Relaxed structures from a DFT study of the step Si-H* + BCl3 → Si-BCl2* + HCl on Si(100)-(2×1), with one H on each dimer atom

They can include metastable forms, forms that only their symmetry keeps from distorting, and reference structures, such as a clean host or a free molecule. Many lattices were held, and may come from another functional. Learned potentials proposed many of the starting structures, and made any amorphous part.

A slab (1 B, 2 Cl, 23 H and 56 Si atoms), relaxed in r2SCAN+rVV10 with the first 32 atoms held:
82
Lattice="10.8715 0 0 0 10.8715 0 0 0 22" pbc="T T F"
H 0.806 0.806 4.755
H 6.239 0.804 4.75
H 1.912 1.912 4.755
H 7.35 1.914 4.75
H 3.524 3.524 4.755
H 8.957 3.522 4.75
H 4.63 4.63 4.755
H 10.068 4.632 4.75
H 0.804 6.239 4.75
H 6.242 6.242 4.755
H 7.348 7.348 4.755
H 1.914 7.35 4.75
H 3.522 8.957 4.75
H 8.959 8.959 4.755
H 4.632 10.068 4.75
H 10.066 10.066 4.755
Si 0 0 5.678
Si 5.436 0 5.678
Si 2.718 2.718 5.678
Si 8.154 2.718 5.678
Si 0 5.436 5.678
Si 5.436 5.436 5.678
Si 2.718 8.154 5.678
Si 8.154 8.154 5.678
Si 4.077 1.359 7.037
Si 9.513 1.359 7.037
Si 1.359 4.077 7.037
Si 6.795 4.077 7.037
Si 4.077 6.795 7.037
Si 9.513 6.795 7.037
Si 1.359 9.513 7.037
Si 6.795 9.513 7.037
Si 8.13 0.023 8.393
Si 5.459 2.694 8.392
Si 10.847 2.741 8.391
Si 8.177 5.413 8.39
Si 2.695 5.459 8.392
Si 0.022 8.131 8.392
Si 5.413 8.177 8.392
Si 2.744 10.848 8.391
Si 1.361 1.359 9.659
Si 4.077 4.076 9.664
Si 6.793 6.792 9.663
Si 9.511 9.512 9.665
Si 6.794 1.36 9.834
Si 9.509 4.076 9.829
Si 1.358 6.795 9.831
Si 4.08 9.515 9.833
Si 0.002 0.003 10.973
Si 2.717 2.717 10.975
Si 5.437 5.432 10.978
Si 8.154 8.149 10.978
Si 5.437 0.003 11.238
Si 8.15 2.721 11.233
Si 10.868 5.433 11.227
Si 2.718 8.156 11.228
Si 9.593 1.288 12.459
Si 3.996 1.438 12.472
Si 1.433 4 12.463
Si 6.713 4.152 12.48
Si 4.154 6.721 12.46
Si 9.43 6.863 12.469
Si 6.873 9.429 12.472
Si 1.281 9.591 12.465
Si 2.205 0.508 13.687
Si 0.506 2.213 13.685
Si 4.913 3.234 13.69
Si 3.217 4.938 13.677
Si 7.642 5.942 13.697
Si 5.937 7.643 13.692
Si 10.368 8.649 13.678
Si 8.682 10.369 13.68
H 2.582 0.13 15.081
H 0.134 2.593 15.079
H 5.259 2.87 15.092
H 2.838 5.317 15.07
H 8.023 5.567 15.09
H 5.534 8.014 15.079
H 10.74 8.285 15.076
B 8.121 10.837 15.545
Cl 7.888 1.635 16.02
Cl 7.826 9.58 16.724

A slab (1 B, 2 Cl, 23 H and 56 Si atoms), relaxed in rev-vdW-DF2 with the first 32 atoms held:
82
Lattice="10.8715 0 0 0 10.8715 0 0 0 22" pbc="T T F"
H 0.806 0.806 4.755
H 6.239 0.804 4.75
H 1.912 1.912 4.755
H 7.35 1.914 4.75
H 3.524 3.524 4.755
H 8.957 3.522 4.75
H 4.63 4.63 4.755
H 10.068 4.632 4.75
H 0.804 6.239 4.75
H 6.242 6.242 4.755
H 7.348 7.348 4.755
H 1.914 7.35 4.75
H 3.522 8.957 4.75
H 8.959 8.959 4.755
H 4.632 10.068 4.75
H 10.066 10.066 4.755
Si 0 0 5.678
Si 5.436 0 5.678
Si 2.718 2.718 5.678
Si 8.154 2.718 5.678
Si 0 5.436 5.678
Si 5.436 5.436 5.678
Si 2.718 8.154 5.678
Si 8.154 8.154 5.678
Si 4.077 1.359 7.037
Si 9.513 1.359 7.037
Si 1.359 4.077 7.037
Si 6.795 4.077 7.037
Si 4.077 6.795 7.037
Si 9.513 6.795 7.037
Si 1.359 9.513 7.037
Si 6.795 9.513 7.037
Si 8.13 0.023 8.405
Si 5.458 2.694 8.404
Si 10.848 2.741 8.403
Si 8.177 5.413 8.402
Si 2.695 5.458 8.404
Si 0.022 8.131 8.403
Si 5.413 8.177 8.404
Si 2.743 10.849 8.402
Si 1.361 1.359 9.683
Si 4.077 4.076 9.688
Si 6.793 6.792 9.687
Si 9.512 9.512 9.689
Si 9.509 4.076 9.849
Si 6.794 1.36 9.853
Si 1.357 6.795 9.85
Si 4.08 9.515 9.852
Si 0.003 0.003 11.007
Si 2.717 2.717 11.01
Si 5.437 5.432 11.013
Si 8.154 8.148 11.013
Si 5.438 0.004 11.266
Si 8.149 2.722 11.26
Si 10.868 5.433 11.256
Si 2.718 8.156 11.254
Si 9.591 1.291 12.499
Si 3.998 1.435 12.515
Si 1.43 4.002 12.505
Si 6.715 4.15 12.522
Si 4.152 6.724 12.501
Si 9.431 6.859 12.512
Si 6.87 9.431 12.514
Si 1.284 9.588 12.507
Si 2.209 0.504 13.741
Si 0.503 2.216 13.739
Si 4.914 3.232 13.743
Si 3.212 4.943 13.731
Si 5.933 7.647 13.746
Si 10.371 8.645 13.73
Si 8.68 10.373 13.732
Si 7.644 5.938 13.752
H 2.594 0.117 15.145
H 0.123 2.604 15.142
H 2.825 5.33 15.133
H 5.521 8.025 15.143
H 10.751 8.275 15.139
H 5.266 2.859 15.156
H 8.033 5.555 15.155
B 8.114 10.852 15.597
Cl 7.893 1.661 16.065
Cl 7.807 9.597 16.787

A slab (1 B, 2 Cl, 23 H and 56 Si atoms), relaxed in PBEsol with the first 32 atoms held:
82
Lattice="10.8715 0 0 0 10.8715 0 0 0 22" pbc="T T F"
H 0.806 0.806 4.755
H 6.239 0.804 4.75
H 1.912 1.912 4.755
H 7.35 1.914 4.75
H 3.524 3.524 4.755
H 8.957 3.522 4.75
H 4.63 4.63 4.755
H 10.068 4.632 4.75
H 0.804 6.239 4.75
H 6.242 6.242 4.755
H 7.348 7.348 4.755
H 1.914 7.35 4.75
H 3.522 8.957 4.75
H 8.959 8.959 4.755
H 4.632 10.068 4.75
H 10.066 10.066 4.755
Si 0 0 5.678
Si 5.436 0 5.678
Si 2.718 2.718 5.678
Si 8.154 2.718 5.678
Si 0 5.436 5.678
Si 5.436 5.436 5.678
Si 2.718 8.154 5.678
Si 8.154 8.154 5.678
Si 4.077 1.359 7.037
Si 9.513 1.359 7.037
Si 1.359 4.077 7.037
Si 6.795 4.077 7.037
Si 4.077 6.795 7.037
Si 9.513 6.795 7.037
Si 1.359 9.513 7.037
Si 6.795 9.513 7.037
Si 8.128 0.025 8.392
Si 5.46 2.693 8.391
Si 10.846 2.743 8.391
Si 8.178 5.412 8.39
Si 2.693 5.461 8.392
Si 0.024 8.13 8.391
Si 5.411 8.179 8.392
Si 2.744 10.847 8.391
Si 1.36 1.359 9.66
Si 4.077 4.076 9.661
Si 6.793 6.794 9.662
Si 9.512 9.513 9.664
Si 6.794 1.359 9.834
Si 9.51 4.076 9.83
Si 1.358 6.796 9.831
Si 4.079 9.514 9.835
Si -0.001 0.003 10.976
Si 2.717 2.718 10.976
Si 5.436 5.434 10.978
Si 8.155 8.15 10.978
Si 5.438 0.002 11.237
Si 8.15 2.721 11.23
Si 10.87 5.434 11.226
Si 2.717 8.156 11.228
Si 9.589 1.288 12.461
Si 3.997 1.436 12.469
Si 1.434 4.002 12.463
Si 6.714 4.151 12.472
Si 4.153 6.721 12.46
Si 9.431 6.863 12.466
Si 6.874 9.431 12.472
Si 1.28 9.59 12.465
Si 2.202 0.511 13.68
Si 0.508 2.211 13.679
Si 4.916 3.233 13.682
Si 3.223 4.933 13.674
Si 7.639 5.943 13.686
Si 5.942 7.64 13.685
Si 10.362 8.653 13.674
Si 8.68 10.37 13.688
H 2.578 0.135 15.09
H 0.135 2.589 15.088
H 5.278 2.863 15.096
H 2.845 5.31 15.083
H 8.019 5.568 15.095
H 5.548 8.01 15.091
H 10.735 8.286 15.086
B 8.124 10.822 15.561
Cl 7.905 1.613 16.057
Cl 7.829 9.555 16.728
